Relaxed structures: Fm-3m Cu(100) on Fd-3m La2Sn2O7(100)

9 cells of Cu(100) on 1 of La2Sn2O7(100), with [01-1] along [011]; the film is strained by +0.0% and +0.0% in the plane and +0.1% along its normal. The learned potential PET-MAD placed the film on the substrate, for up to three pairs of terminations. DFT then relaxed up to 6 Å on each side of the interface, with the rest of the substrate held and the rest of the film rigid, and the same atoms of each slab alone.

The interface (63 Cu, 14 La, 49 O and 14 Sn atoms), relaxed in r2SCAN+rVV10:
140
Lattice="7.5693 0 0 0 7.5693 0 0 0 46.08" pbc="T T F"
O 2.371 5.312 6.748
La 0.355 5.143 7.963
Sn 3.703 5.51 8.132
O 5.357 4.564 8.714
O 4.165 7.289 8.819
O 0.045 7.038 8.992
O 2.5 2.347 9.327
O 2.227 5.332 9.454
O 0.009 3.722 9.821
La 2.046 0.318 10.121
La 5.886 7.566 10.45
Sn 5.741 3.844 10.628
Sn 1.935 3.702 10.658
O 3.889 3.81 11.451
O 3.84 0.027 11.74
O 6.057 2.164 11.709
O 6.036 5.465 11.753
O 1.599 2.163 11.941
O 1.573 5.165 12.023
O 0.005 0 12.354
La 3.709 5.725 13.138
La 3.775 1.84 13.19
Sn 0.015 1.865 13.209
Sn 0.011 5.699 13.203
O 0 3.785 14.044
O 1.554 1.554 14.522
O 6.015 1.554 14.522
O 3.785 3.785 14.522
O 1.554 6.015 14.522
O 6.015 6.015 14.522
O 3.785 0 15
Sn 1.892 0 15.86
Sn 5.677 0 15.86
La 1.892 3.785 15.86
La 5.677 3.785 15.86
O 0 0 16.72
O 2.23 1.554 17.198
O 5.339 1.554 17.198
O 0 3.785 17.198
O 2.23 6.015 17.198
O 5.339 6.015 17.198
O 3.785 3.785 17.676
La 0 1.892 18.536
Sn 3.785 1.892 18.536
La 0 5.677 18.536
Sn 3.785 5.677 18.536
O 3.785 0 19.396
O 0 0 19.874
O 2.23 2.23 19.874
O 5.339 2.23 19.874
O 2.23 5.339 19.874
O 5.339 5.339 19.874
O 0 3.785 20.352
La 1.947 0.048 21.195
La 5.622 0.075 21.228
Sn 1.924 3.772 21.184
Sn 5.648 3.76 21.208
O 3.777 3.784 22.045
O 1.594 2.205 22.46
O 6.094 2.228 22.525
O 5.885 5.333 22.586
O 1.648 5.376 22.601
O 3.778 7.561 22.643
O 7.522 7.518 22.877
Sn 7.534 5.658 23.638
Sn 0.087 1.826 23.792
La 3.761 5.553 23.919
La 3.53 1.766 24.276
O 0.165 3.818 24.448
O 1.497 1.193 25.025
O 6.143 1.572 25.277
O 4.211 3.807 25.33
O 6.725 6.056 25.445
O 4.081 7.252 25.605
La 6.258 3.772 26.222
Sn 5.827 7.554 26.473
O 0.135 2.813 27.966
Cu 1.442 1.501 28.718
Cu 6.434 1.448 28.78
Cu 3.937 1.519 28.811
Cu 3.954 4.032 28.845
Cu 1.44 4.071 28.791
Cu 3.914 6.548 28.754
Cu 6.437 6.536 28.821
Cu 1.401 6.57 28.814
Cu 6.456 4.045 29.055
Cu 2.666 0.26 30.522
Cu 2.669 5.301 30.535
Cu 5.179 0.243 30.585
Cu 0.16 0.262 30.58
Cu 5.181 2.728 30.616
Cu 2.664 2.769 30.559
Cu 0.182 5.327 30.613
Cu 5.172 5.318 30.597
Cu 0.179 2.741 30.689
Cu 3.918 6.557 32.342
Cu 1.437 1.493 32.378
Cu 3.921 1.508 32.377
Cu 6.448 1.493 32.37
Cu 1.432 4.048 32.365
Cu 3.929 4.03 32.365
Cu 6.449 4.041 32.36
Cu 1.421 6.566 32.375
Cu 6.463 6.558 32.362
Cu 0.151 0.248 34.157
Cu 2.674 0.248 34.157
Cu 5.197 0.248 34.157
Cu 0.151 2.771 34.157
Cu 2.674 2.771 34.157
Cu 5.197 2.771 34.157
Cu 0.151 5.294 34.157
Cu 2.674 5.294 34.157
Cu 5.197 5.294 34.157
Cu 1.413 1.51 35.912
Cu 3.936 1.51 35.912
Cu 6.459 1.51 35.912
Cu 1.413 4.033 35.912
Cu 3.936 4.033 35.912
Cu 6.459 4.033 35.912
Cu 1.413 6.556 35.912
Cu 3.936 6.556 35.912
Cu 6.459 6.556 35.912
Cu 0.15 0.246 37.69
Cu 2.673 0.246 37.69
Cu 5.197 0.246 37.69
Cu 0.15 2.769 37.69
Cu 2.673 2.769 37.69
Cu 5.197 2.769 37.69
Cu 0.15 5.293 37.69
Cu 2.673 5.293 37.69
Cu 5.197 5.293 37.69
Cu 1.413 1.508 39.409
Cu 3.936 1.508 39.409
Cu 6.459 1.508 39.409
Cu 1.413 4.031 39.409
Cu 3.936 4.031 39.409
Cu 6.459 4.031 39.409
Cu 1.413 6.554 39.409
Cu 3.936 6.554 39.409
Cu 6.459 6.554 39.409

The strained slab of Fm-3m Cu(100) alone (63 Cu atoms), relaxed in r2SCAN+rVV10:
63
Lattice="7.5693 0 0 0 7.5693 0 0 0 24" pbc="T T F"
Cu 1.43 1.508 6.692
Cu 3.953 1.509 6.692
Cu 6.476 1.511 6.692
Cu 1.43 4.031 6.692
Cu 3.953 4.032 6.692
Cu 6.476 4.034 6.692
Cu 1.431 6.555 6.692
Cu 3.954 6.555 6.692
Cu 6.477 6.557 6.692
Cu 0.169 0.248 8.42
Cu 2.692 0.247 8.42
Cu 5.215 0.249 8.42
Cu 0.168 2.771 8.42
Cu 2.691 2.77 8.42
Cu 5.214 2.772 8.42
Cu 0.169 5.294 8.42
Cu 2.692 5.293 8.42
Cu 5.215 5.295 8.42
Cu 1.43 1.509 10.203
Cu 3.953 1.51 10.203
Cu 6.476 1.51 10.203
Cu 1.43 4.033 10.203
Cu 3.953 4.033 10.203
Cu 6.476 4.033 10.203
Cu 1.43 6.556 10.203
Cu 3.953 6.556 10.203
Cu 6.476 6.556 10.203
Cu 0.169 0.248 12.001
Cu 2.692 0.248 12.001
Cu 5.215 0.248 12.001
Cu 0.169 2.771 12.001
Cu 2.692 2.771 12.001
Cu 5.215 2.771 12.001
Cu 0.169 5.294 12.001
Cu 2.692 5.294 12.001
Cu 5.215 5.294 12.001
Cu 1.431 1.511 13.756
Cu 3.954 1.511 13.756
Cu 6.477 1.511 13.756
Cu 1.431 4.034 13.756
Cu 3.954 4.034 13.756
Cu 6.477 4.034 13.756
Cu 1.431 6.557 13.756
Cu 3.954 6.557 13.756
Cu 6.477 6.557 13.756
Cu 0.168 0.247 15.534
Cu 2.691 0.247 15.534
Cu 5.214 0.247 15.534
Cu 0.168 2.77 15.534
Cu 2.691 2.77 15.534
Cu 5.214 2.77 15.534
Cu 0.168 5.293 15.534
Cu 2.691 5.293 15.534
Cu 5.214 5.293 15.534
Cu 1.43 1.508 17.253
Cu 3.953 1.508 17.253
Cu 6.476 1.508 17.253
Cu 1.43 4.032 17.253
Cu 3.953 4.032 17.253
Cu 6.476 4.032 17.253
Cu 1.43 6.555 17.253
Cu 3.953 6.555 17.253
Cu 6.476 6.555 17.253

The interface (63 Cu, 14 La, 49 O and 14 Sn atoms), relaxed in r2SCAN+rVV10:
140
Lattice="7.5693 0 0 0 7.5693 0 0 0 48" pbc="T T F"
O 2.099 5.888 7.461
O 5.457 5.877 7.452
La 7.564 5.438 8.299
Sn 3.781 5.92 8.47
O 3.782 0.034 9.652
O 7.566 7.157 9.805
O 2.341 5.162 9.941
O 5.231 5.166 9.941
O 0 3.719 10.393
La 1.871 7.433 11.025
La 5.694 7.432 11.026
Sn 1.823 3.87 11.332
Sn 5.745 3.87 11.33
O 3.784 3.662 12.06
O 1.549 2.185 12.421
O 6.021 2.187 12.421
O 3.783 7.54 12.531
O 1.559 5.381 12.616
O 6.011 5.38 12.614
O 7.566 0.009 13.047
La 3.784 1.853 13.829
Sn 0 1.873 13.854
Sn 0 5.726 13.921
La 3.785 5.713 13.888
O 0 3.785 14.73
O 1.554 1.554 15.208
O 6.015 1.554 15.208
O 3.785 3.785 15.208
O 1.554 6.015 15.208
O 6.015 6.015 15.208
O 3.785 0 15.686
Sn 1.892 0 16.546
Sn 5.677 0 16.546
La 1.892 3.785 16.546
La 5.677 3.785 16.546
O 0 0 17.406
O 2.23 1.554 17.884
O 5.339 1.554 17.884
O 0 3.785 17.884
O 2.23 6.015 17.884
O 5.339 6.015 17.884
O 3.785 3.785 18.362
La 0 1.892 19.222
Sn 3.785 1.892 19.222
La 0 5.677 19.222
Sn 3.785 5.677 19.222
O 3.785 0 20.082
O 0 0 20.561
O 2.23 2.23 20.561
O 5.339 2.23 20.561
O 2.23 5.339 20.561
O 5.339 5.339 20.561
O 0 3.785 21.038
La 1.927 0 21.921
La 5.643 0 21.88
Sn 1.918 3.784 21.898
Sn 5.648 3.784 21.866
O 3.788 3.784 22.73
O 3.808 0 23.238
O 5.98 2.235 23.208
O 5.98 5.333 23.208
O 1.612 2.231 23.302
O 1.612 5.337 23.303
O 0.048 -0.001 23.682
Sn 7.519 1.93 24.477
Sn 7.519 5.638 24.477
La 3.844 1.931 24.681
La 3.844 5.636 24.681
O 0.075 3.784 25.373
O 6.158 1.522 25.927
O 6.158 6.045 25.927
O 4.193 3.784 25.97
O 3.736 7.568 26.073
Sn 5.44 7.568 27.131
La 6.005 3.784 27.313
O 5.426 1.522 28.45
O 5.425 6.043 28.448
Cu 4.128 1.317 29.938
Cu 6.769 1.313 29.944
Cu 4.127 6.241 29.937
Cu 6.768 6.246 29.944
Cu 1.663 1.259 30.008
Cu 1.67 3.779 30.031
Cu 1.662 6.298 30.008
Cu 4.191 3.779 30.134
Cu 6.763 3.78 30.204
Cu 0.378 7.564 31.717
Cu 2.96 7.563 31.713
Cu 5.453 7.564 31.713
Cu 0.432 2.481 31.797
Cu 2.931 2.495 31.777
Cu 5.454 2.49 31.807
Cu 0.432 5.077 31.797
Cu 2.931 5.063 31.776
Cu 5.454 5.068 31.807
Cu 4.193 1.242 33.546
Cu 6.724 1.242 33.548
Cu 1.68 3.779 33.539
Cu 4.193 6.316 33.546
Cu 6.724 6.316 33.547
Cu 1.679 1.231 33.552
Cu 4.193 3.779 33.558
Cu 6.73 3.779 33.553
Cu 1.679 6.327 33.552
Cu 0.415 2.517 35.344
Cu 2.938 2.517 35.344
Cu 5.462 2.517 35.344
Cu 0.415 5.04 35.344
Cu 2.938 5.04 35.344
Cu 5.462 5.04 35.344
Cu 0.415 7.564 35.344
Cu 2.938 7.564 35.344
Cu 5.462 7.564 35.344
Cu 1.677 1.257 37.099
Cu 4.201 1.257 37.099
Cu 6.724 1.257 37.099
Cu 1.677 3.78 37.099
Cu 4.201 3.78 37.099
Cu 6.724 3.78 37.099
Cu 1.677 6.303 37.099
Cu 4.201 6.303 37.099
Cu 6.724 6.303 37.099
Cu 0.415 2.516 38.878
Cu 2.938 2.516 38.878
Cu 5.461 2.516 38.878
Cu 0.415 5.039 38.878
Cu 2.938 5.039 38.878
Cu 5.461 5.039 38.878
Cu 0.415 7.562 38.878
Cu 2.938 7.562 38.878
Cu 5.461 7.562 38.878
Cu 1.677 1.255 40.596
Cu 4.2 1.255 40.596
Cu 6.723 1.255 40.596
Cu 1.677 3.778 40.596
Cu 4.2 3.778 40.596
Cu 6.723 3.778 40.596
Cu 1.677 6.301 40.596
Cu 4.2 6.301 40.596
Cu 6.723 6.301 40.596

The interface (63 Cu, 14 La, 49 O and 14 Sn atoms), relaxed in r2SCAN+rVV10:
140
Lattice="7.5693 0 0 0 7.5693 0 0 0 44.8" pbc="T T F"
Sn 3.788 1.858 7.012
La 7.564 5.153 7.041
O 3.788 7.557 7.573
O 7.568 7.235 7.803
O 2.194 2.33 8.051
O 5.38 2.328 8.056
O 1.998 5.298 8.096
O 5.567 5.295 8.096
O 0 3.703 8.841
La 1.86 7.494 9.138
La 5.706 7.495 9.144
Sn 1.9 3.805 9.482
Sn 5.671 3.805 9.485
O 3.785 3.799 10.287
O 3.782 7.556 10.607
O 1.6 2.229 10.776
O 5.968 2.231 10.777
O 1.589 5.351 10.807
O 5.979 5.352 10.804
O 7.565 0.002 11.165
Sn -0.001 1.875 12.038
La 3.782 1.855 12.002
La 3.783 5.716 12.026
Sn 0 5.702 12.06
O 0 3.785 12.923
O 1.554 1.554 13.401
O 6.015 1.554 13.401
O 3.785 3.785 13.401
O 1.554 6.015 13.401
O 6.015 6.015 13.401
O 3.785 0 13.879
Sn 1.892 0 14.739
Sn 5.677 0 14.739
La 1.892 3.785 14.739
La 5.677 3.785 14.739
O 0 0 15.599
O 2.23 1.554 16.077
O 5.339 1.554 16.077
O 0 3.785 16.077
O 2.23 6.015 16.077
O 5.339 6.015 16.077
O 3.785 3.785 16.555
La 0 1.892 17.415
Sn 3.785 1.892 17.415
La 0 5.677 17.415
Sn 3.785 5.677 17.415
O 3.785 0 18.275
O 0 0 18.753
O 2.23 2.23 18.753
O 5.339 2.23 18.753
O 2.23 5.339 18.753
O 5.339 5.339 18.753
O 0 3.785 19.232
Sn 1.904 3.784 20.079
Sn 5.662 3.784 20.062
La 1.946 7.568 20.086
La 5.627 7.569 20.078
O 3.785 3.784 21.074
O 5.969 2.204 21.349
O 1.609 2.175 21.353
O 1.609 5.392 21.353
O 5.969 5.363 21.35
O 3.802 7.568 21.716
O 7.545 7.567 21.769
Sn 0 1.857 22.583
Sn 0 5.708 22.583
La 3.814 1.986 22.917
La 3.815 5.583 22.921
O 0.166 3.782 23.172
O 1.545 1.475 23.946
O 1.543 6.087 23.948
O 6.052 1.726 23.998
O 6.052 5.836 23.999
O 3.993 3.781 24.724
La 6.35 3.781 24.946
Sn 1.459 7.566 25.22
O 3.474 7.559 25.646
Cu 3.52 3.775 26.626
Cu 3.589 1.285 27.101
Cu 3.587 6.262 27.1
Cu 6.093 1.257 27.282
Cu 1.03 3.772 27.339
Cu 6.092 6.284 27.284
Cu 0.96 1.279 27.359
Cu 0.96 6.266 27.355
Cu 6.075 3.77 27.594
Cu 2.348 2.52 28.944
Cu 2.346 5.025 28.943
Cu 4.737 2.471 28.994
Cu 4.735 5.07 28.993
Cu 2.324 7.556 28.999
Cu 4.794 7.556 28.98
Cu 7.357 2.483 29.103
Cu 7.358 5.059 29.101
Cu 7.305 7.556 29.079
Cu 1.055 1.248 30.791
Cu 3.547 1.246 30.799
Cu 6.052 1.25 30.816
Cu 1.059 3.771 30.8
Cu 3.546 3.771 30.798
Cu 6.047 3.771 30.785
Cu 1.054 6.294 30.791
Cu 3.547 6.295 30.798
Cu 6.051 6.291 30.815
Cu 2.289 2.509 32.591
Cu 4.812 2.509 32.591
Cu 7.335 2.509 32.591
Cu 2.289 5.032 32.591
Cu 4.812 5.032 32.591
Cu 7.335 5.032 32.591
Cu 2.289 7.555 32.591
Cu 4.812 7.555 32.591
Cu 7.335 7.555 32.591
Cu 1.028 1.248 34.346
Cu 3.551 1.248 34.346
Cu 6.074 1.248 34.346
Cu 1.028 3.772 34.346
Cu 3.551 3.772 34.346
Cu 6.074 3.772 34.346
Cu 1.028 6.295 34.346
Cu 3.551 6.295 34.346
Cu 6.074 6.295 34.346
Cu 2.288 2.508 36.124
Cu 4.812 2.508 36.124
Cu 7.335 2.508 36.124
Cu 2.288 5.031 36.124
Cu 4.812 5.031 36.124
Cu 7.335 5.031 36.124
Cu 2.288 7.554 36.124
Cu 4.812 7.554 36.124
Cu 7.335 7.554 36.124
Cu 1.028 1.246 37.843
Cu 3.551 1.246 37.843
Cu 6.074 1.246 37.843
Cu 1.028 3.769 37.843
Cu 3.551 3.769 37.843
Cu 6.074 3.769 37.843
Cu 1.028 6.293 37.843
Cu 3.551 6.293 37.843
Cu 6.074 6.293 37.843

The slab of Fd-3m La2Sn2O7(100) alone (14 La, 49 O and 14 Sn atoms), relaxed in r2SCAN+rVV10:
77
Lattice="7.5693 0 0 0 7.5693 0 0 0 32" pbc="T T F"
Sn 3.788 1.858 6.957
La 7.564 5.153 6.986
O 3.788 7.557 7.517
O 7.568 7.235 7.747
O 2.194 2.33 7.996
O 5.38 2.328 8
O 1.998 5.298 8.04
O 5.567 5.295 8.041
O 0 3.703 8.786
La 1.86 7.494 9.083
La 5.706 7.495 9.088
Sn 1.9 3.805 9.427
Sn 5.671 3.805 9.43
O 3.785 3.799 10.232
O 3.782 7.556 10.552
O 1.6 2.229 10.721
O 5.968 2.231 10.722
O 5.979 5.352 10.749
O 1.589 5.351 10.752
O 7.565 0.002 11.11
La 3.782 1.855 11.947
Sn -0.001 1.875 11.983
Sn 0 5.702 12.005
La 3.783 5.716 11.971
O 0 3.785 12.868
O 1.554 1.554 13.346
O 6.015 1.554 13.346
O 3.785 3.785 13.346
O 1.554 6.015 13.346
O 6.015 6.015 13.346
O 3.785 0 13.824
Sn 1.892 0 14.684
Sn 5.677 0 14.684
La 1.892 3.785 14.684
La 5.677 3.785 14.684
O 0 0 15.544
O 2.23 1.554 16.022
O 5.339 1.554 16.022
O 0 3.785 16.022
O 2.23 6.015 16.022
O 5.339 6.015 16.022
O 3.785 3.785 16.5
La 0 1.892 17.36
Sn 3.785 1.892 17.36
La 0 5.677 17.36
Sn 3.785 5.677 17.36
O 3.785 0 18.22
O 0 0 18.698
O 2.23 2.23 18.698
O 5.339 2.23 18.698
O 2.23 5.339 18.698
O 5.339 5.339 18.698
O 0 3.785 19.176
La 5.554 0 19.917
Sn 5.682 3.784 20.015
La 1.932 0 20.08
Sn 1.911 3.785 20.058
O 3.824 3.785 20.914
O 6.061 2.099 21.24
O 6.061 5.47 21.24
O 3.807 0 21.386
O 1.551 2.209 21.388
O 1.551 5.361 21.388
O 0.568 0 22.483
Sn 7.512 1.94 22.652
Sn 7.512 5.629 22.652
La 3.894 1.936 22.87
La 3.894 5.633 22.869
O 7.487 3.785 23.222
O 5.965 1.747 23.97
O 5.964 5.822 23.969
O 3.402 0 24.212
O 4.118 3.785 24.246
Sn 1.493 0 24.492
O 1.12 1.873 24.497
O 1.119 5.697 24.499
La 6.151 3.785 25.076
